Relaxed structures from a DFT study of the aqueous cleavage of the Si-O bond of SiF3-OSi(OH)2F (a cluster model of SiO2) by HF with H3O⁺; 3 further explicit waters, its parts already together

They can include metastable forms and fragments. Learned potentials proposed many of the starting structures.

The reactants' complex (5 F, 12 H, 7 O and 2 Si atoms, charge +1, singlet), relaxed in B3LYP-D4 in a continuum of water:
26
pbc="F F F"
O -0.743 0.943 -2.153
Si -1.513 1.019 -0.746
O -0.765 1.879 0.405
F -2.924 1.721 -1.003
O -1.844 -0.462 -0.154
Si -2.051 -2.012 0.062
F -3.283 -2.537 -0.786
F -0.803 -2.868 -0.396
F -2.367 -2.357 1.572
F 0.483 -1.329 1.884
O 1.064 -1.061 -2.323
O 1.9 2.09 0.164
O 2.035 -0.514 0.024
O -0.617 0.555 2.813
H -0.078 0.223 -2.308
H 0.209 2.059 0.309
H 2.234 2.555 -0.621
H 0.654 -1.94 -2.395
H -0.732 1.169 2.047
H 1.718 -1.015 -3.04
H 1.413 -0.859 0.74
H 1.671 -0.779 -0.888
H 2.033 0.5 0.076
H -0.063 1.023 3.459
H 0.004 -0.485 2.335
H 2.364 2.483 0.922

The products' complex (5 F, 12 H, 7 O and 2 Si atoms, charge +1, singlet), relaxed in B3LYP-D4 in a continuum of water:
26
pbc="F F F"
O 0.68 -2.287 0.448
Si 2.084 -1.539 0.073
O 2.122 -0.275 1.097
F 3.305 -2.521 0.405
O 2.272 -1.186 -1.489
Si -1.243 0.459 -2.303
F -1.335 1.964 -2.905
F -0.041 -0.509 -2.863
F -2.283 -0.126 -3.469
F -0.127 1.025 -1.123
O -0.436 2.662 0.815
O -1.473 -0.962 1.208
O -2.237 -0.026 -1.052
O 0.002 0.815 2.453
H 0.461 -3.143 0.044
H 2.782 0.427 0.975
H -1.805 -0.535 0.337
H 0.247 3.359 0.817
H 0.855 0.417 2.153
H -0.241 1.991 1.593
H -0.705 -1.555 0.943
H -0.328 2.121 -0.025
H -3.072 -0.442 -1.318
H 1.519 -0.836 -2.005
H -1.053 -0.243 1.777
H 0.052 0.944 3.415

An intermediate (5 F, 12 H, 7 O and 2 Si atoms, charge +1, singlet), relaxed in B3LYP-D4 in a continuum of water:
26
pbc="F F F"
O -0.532 2.19 0.037
Si -1.577 1.285 -0.86
O -2.795 0.665 -0.01
F -2.267 2.273 -1.917
O -0.691 0.173 -1.594
Si 0.593 -0.205 -2.555
F 2.073 0.286 -2.02
F 0.417 -1.114 -3.889
F 0.471 1.187 -3.473
F 0.835 -1.663 -1.672
O -2.171 -1.588 1.367
O 1.963 1.604 0.416
O 0.328 -1.995 0.838
O 1.834 -0.29 2.154
H -0.864 2.912 0.595
H -2.63 -0.148 0.531
H 2.23 1.194 -0.439
H -2.319 -1.513 2.326
H -2.713 -2.345 1.082
H -0.659 -1.83 1.044
H 0.994 1.898 0.304
H 1.965 0.86 1.124
H 0.892 -1.34 1.362
H 0.495 -1.846 -0.138
H 1.434 0.022 2.985
H 2.694 -0.673 2.402

An intermediate (5 F, 12 H, 7 O and 2 Si atoms, charge +1, singlet), relaxed in B3LYP-D4 in a continuum of water:
26
pbc="F F F"
O -0.81 -2.09 1.868
Si -1.093 -0.575 1.287
O -2.366 -0.514 0.269
F -1.43 0.349 2.556
O 0.182 -0.116 0.499
Si 1.757 0.461 0.188
F 2.252 0.443 1.776
F 3.221 1.022 -0.391
F 1.21 2.098 0.316
F 2.32 -1.158 -0.065
O -1.474 0.864 -1.933
O 1.397 -3.174 1.127
O -0.985 2.951 -0.618
O 1.211 0.466 -1.647
H -1.451 -2.572 2.415
H -3.274 -0.689 0.562
H 1.817 -2.398 0.617
H -1.269 2.157 -1.234
H -0.093 2.683 -0.221
H -1.954 0.887 -2.777
H 1.252 -3.91 0.501
H 0.485 -2.844 1.455
H -1.98 0.288 -1.314
H -0.851 3.747 -1.165
H 0.238 0.557 -1.831
H 1.689 1.07 -2.239

An intermediate (5 F, 12 H, 7 O and 2 Si atoms, charge +1, singlet), relaxed in B3LYP-D4 in a continuum of water:
26
pbc="F F F"
O 0.843 -2.202 0.03
Si -0.419 -1.792 0.965
O -0.363 -2.307 2.486
F -1.754 -2.427 0.362
O -0.614 -0.156 0.795
Si 0.244 1.231 1.878
F 1.382 0.04 2.154
F 1.053 2.409 2.706
F -0.921 2.249 1.276
F -0.69 0.752 3.16
O 1.745 -0.156 -1.489
O -2.136 0.682 -1.119
O 1.25 1.659 0.347
O -0.26 0.48 -2.9
H 1.238 -3.088 0.062
H 0.346 -2 3.074
H -2.461 1.59 -0.994
H 2.617 -0.194 -1.915
H 0.585 0.182 -2.371
H 1.59 -1.022 -1.04
H -2.923 0.134 -1.283
H 0.934 2.438 -0.141
H 1.497 0.961 -0.335
H -1.264 0.186 0.087
H -1.038 0.561 -2.245
H -0.481 -0.21 -3.553

An intermediate (5 F, 12 H, 7 O and 2 Si atoms, charge +1, singlet), relaxed in B3LYP-D4 in a continuum of water:
26
pbc="F F F"
O -1.53 0.182 -1.866
Si -1.561 0.947 -0.457
O -0.623 2.241 -0.289
F -3.065 1.424 -0.236
O -1.193 -0.12 0.791
Si -1.585 -1.958 0.962
F -2.881 -1.649 0.059
F -1.942 -3.555 1.094
F -1.586 -1.71 2.55
F -0.147 -2.249 0.266
O 0.87 -0.252 -3.055
O 1.894 1.504 0.464
O 1.963 -0.718 -0.769
O 0.361 0.757 2.601
H -0.678 0.025 -2.347
H 0.344 2.133 -0.11
H 2.704 2.037 0.514
H 0.908 -0.995 -3.681
H -0.038 1.454 3.149
H 1.231 0.515 -3.533
H 1.994 0.187 -0.262
H 1.311 -1.292 -0.309
H 1.586 -0.543 -1.704
H -0.588 0.246 1.558
H 0.648 0.066 3.223
H 1.601 1.323 1.387
